Relaxed surfaces of AlTi3O8 (P-1)

Miller indices refer to the conventional cell with roughly a = 7.6 Å, b = 7.5 Å, c = 5.4 Å, alpha = 69.7°, beta = 69.6°, gamma = 90.2°. A slab's termination, or an adsorbate's site, needn't be the most stable one. Unless it was free, the lattice is the bulk crystal's, which may come from another functional.

A (201) slab with H added as an adsorbate (6 Al, 1 H, 48 O and 18 Ti atoms, net moment 5 μB), relaxed in r2SCAN+U with the first 24 atoms held:
73
Lattice="7.4917 0 0 3.7208 10.1509 0 0 0 24.1206" pbc="T T F"
O 1.882 3.83 6.141
O 5.599 3.777 6.124
O 3.695 8.841 6.141
O 7.5 8.872 6.153
O 3.79 1.757 6.817
O 7.454 1.767 6.775
O 5.599 6.743 6.833
O 9.355 6.772 6.863
Ti 1.872 2.235 7
Ti 7.446 7.262 7.039
Al 5.624 2.164 7.095
Ti 3.763 7.256 7.086
O 1.866 0.288 7.533
Ti 3.715 10.06 7.478
Ti 7.476 10.064 7.541
O 5.633 0.383 7.649
Ti 1.852 4.96 7.588
Al 5.606 4.979 7.64
O 3.773 5.305 7.639
O 7.436 5.291 7.587
O 1.858 3.142 8.544
O 5.624 3.26 8.52
O 7.454 8.243 8.533
O 3.756 8.301 8.553
O 5.609 5.552 9.485
O 3.707 0.333 9.594
O 7.505 0.394 9.629
O 9.319 5.386 9.605
Ti 5.641 3.544 10.381
Al 3.717 8.69 10.375
Ti 7.454 8.738 10.434
Ti 1.834 3.634 10.482
O 9.368 8.435 10.548
O 3.725 3.231 10.555
O 7.499 3.231 10.603
O 5.552 8.494 10.62
O 5.651 1.708 11.035
O 3.723 6.884 10.951
O 7.452 6.869 10.998
Ti 3.712 1.401 11.114
O 1.828 1.697 11.12
Ti 9.36 6.495 11.097
Al 7.489 1.446 11.232
Ti 5.56 6.552 11.27
O 5.585 4.734 11.939
O 1.878 4.766 12.008
O 3.684 9.739 12.008
O 7.504 9.791 12.061
O 7.456 1.848 13.068
O 3.78 1.883 13.104
O 5.566 6.913 13.09
O 9.35 7.013 13.083
Al 5.602 5.175 13.841
Ti 7.441 10.144 13.913
O 3.757 4.828 14.025
O 7.433 4.836 14.009
Ti 9.306 5.201 14.003
O 5.566 9.771 14.012
Ti 7.481 0.097 14.132
O 9.318 9.9 14.169
Ti 7.455 2.899 14.52
Ti 3.769 2.977 14.505
Al 5.56 7.958 14.521
Ti 9.343 7.904 14.629
O 5.601 3.366 14.74
O 1.855 3.379 14.76
O 3.745 8.387 14.848
O 7.405 8.383 14.764
O 7.566 1.314 15.484
O 5.592 6.32 15.46
O 9.318 6.324 15.48
O 3.575 1.286 15.556
H 2.756 1.185 16.057

A (201) slab with H added as an adsorbate (6 Al, 1 H, 48 O and 18 Ti atoms, net moment 5 μB), relaxed in r2SCAN+U with the first 24 atoms held:
73
Lattice="7.4917 0 0 3.7208 10.1509 0 0 0 24.1206" pbc="T T F"
O 1.882 3.83 6.141
O 5.599 3.777 6.124
O 3.695 8.841 6.141
O 7.5 8.872 6.153
O 3.79 1.757 6.817
O 7.454 1.767 6.775
O 5.599 6.743 6.833
O 9.355 6.772 6.863
Ti 1.872 2.235 7
Ti 7.446 7.262 7.039
Al 5.624 2.164 7.095
Ti 3.763 7.256 7.086
O 1.866 0.288 7.533
Ti 3.715 10.06 7.478
Ti 7.476 10.064 7.541
O 5.633 0.383 7.649
Ti 1.852 4.96 7.588
Al 5.606 4.979 7.64
O 3.773 5.305 7.639
O 7.436 5.291 7.587
O 1.858 3.142 8.544
O 5.624 3.26 8.52
O 7.454 8.243 8.533
O 3.756 8.301 8.553
O 3.705 0.334 9.59
O 7.51 0.41 9.62
O 9.314 5.391 9.606
O 5.614 5.534 9.562
Ti 5.625 3.478 10.345
Al 3.721 8.694 10.365
Ti 1.843 3.656 10.486
O 9.387 8.434 10.539
Ti 7.515 8.781 10.455
O 3.742 3.283 10.604
O 7.478 3.281 10.65
O 5.556 8.47 10.631
O 5.651 1.677 10.992
O 3.732 6.862 10.957
O 7.462 6.869 11.028
O 1.82 1.713 11.076
Ti 9.364 6.492 11.122
Ti 3.69 1.369 11.163
Al 7.487 1.452 11.245
Ti 5.58 6.671 11.292
O 1.889 4.762 12.001
O 3.703 9.736 11.992
O 7.5 9.817 12.029
O 5.597 4.621 12.068
O 3.761 1.915 13.084
O 7.454 1.85 13.055
O 5.551 6.888 13.12
O 9.368 7.009 13.07
O 7.44 4.825 13.943
O 3.766 4.844 14.011
Al 5.601 5.179 13.993
Ti 9.358 5.188 14.017
O 5.582 9.763 13.978
Ti 3.74 0.092 14.079
Ti 7.5 0.09 14.137
O 9.349 9.866 14.064
Ti 7.448 2.896 14.517
Al 5.592 7.983 14.54
Ti 3.763 2.896 14.576
Ti 9.349 7.922 14.609
O 1.851 3.381 14.768
O 5.613 3.428 14.816
O 7.434 8.416 14.817
O 3.753 8.397 14.852
O 3.718 1.283 15.467
O 7.513 1.312 15.472
O 9.292 6.321 15.472
O 5.649 6.383 15.487
H 6.351 6.26 16.13

A (201) slab (6 Al, 48 O and 18 Ti atoms, net moment 6 μB), relaxed in r2SCAN+U with the first 24 atoms held:
72
Lattice="7.4917 0 0 3.7208 10.1509 0 0 0 24.1206" pbc="T T F"
O 1.882 3.83 6.141
O 5.599 3.777 6.124
O 3.695 8.841 6.141
O 7.5 8.872 6.153
O 3.79 1.757 6.817
O 7.454 1.767 6.775
O 5.599 6.743 6.833
O 9.355 6.772 6.863
Ti 1.872 2.235 7
Ti 7.446 7.262 7.039
Al 5.624 2.164 7.095
Ti 3.763 7.256 7.086
O 1.866 0.288 7.533
Ti 3.715 10.06 7.478
Ti 7.476 10.064 7.541
O 5.633 0.383 7.649
Ti 1.852 4.96 7.588
Al 5.606 4.979 7.64
O 3.773 5.305 7.639
O 7.436 5.291 7.587
O 1.858 3.142 8.544
O 5.624 3.26 8.52
O 7.454 8.243 8.533
O 3.756 8.301 8.553
O 3.706 0.337 9.59
O 7.511 0.412 9.623
O 9.317 5.389 9.611
O 5.614 5.531 9.556
Ti 5.623 3.475 10.344
Al 3.722 8.698 10.365
Ti 1.841 3.659 10.489
O 9.389 8.44 10.541
Ti 7.52 8.785 10.453
O 3.741 3.283 10.608
O 5.558 8.474 10.622
O 7.477 3.283 10.656
O 5.649 1.678 10.996
O 3.73 6.867 10.959
O 7.467 6.87 11.015
O 1.818 1.712 11.078
Ti 9.367 6.491 11.13
Ti 3.687 1.368 11.167
Al 7.485 1.453 11.253
Ti 5.585 6.677 11.274
O 1.889 4.761 12.008
O 3.698 9.738 11.996
O 7.5 9.816 12.03
O 5.592 4.621 12.064
O 3.752 1.909 13.088
O 7.45 1.851 13.065
O 5.576 6.894 13.098
O 9.355 7.008 13.075
O 7.431 4.847 13.976
O 3.767 4.859 14.038
Al 5.596 5.172 13.978
Ti 9.354 5.193 14.03
O 5.572 9.77 13.972
Ti 3.731 0.089 14.079
Ti 7.49 0.093 14.142
O 9.34 9.864 14.084
Ti 7.442 2.897 14.531
Al 5.581 7.989 14.525
Ti 3.757 2.89 14.582
Ti 9.335 7.917 14.619
O 1.848 3.38 14.758
O 5.605 3.41 14.786
O 3.752 8.386 14.846
O 7.416 8.393 14.799
O 3.706 1.278 15.468
O 7.508 1.312 15.477
O 9.322 6.322 15.477
O 5.607 6.375 15.496
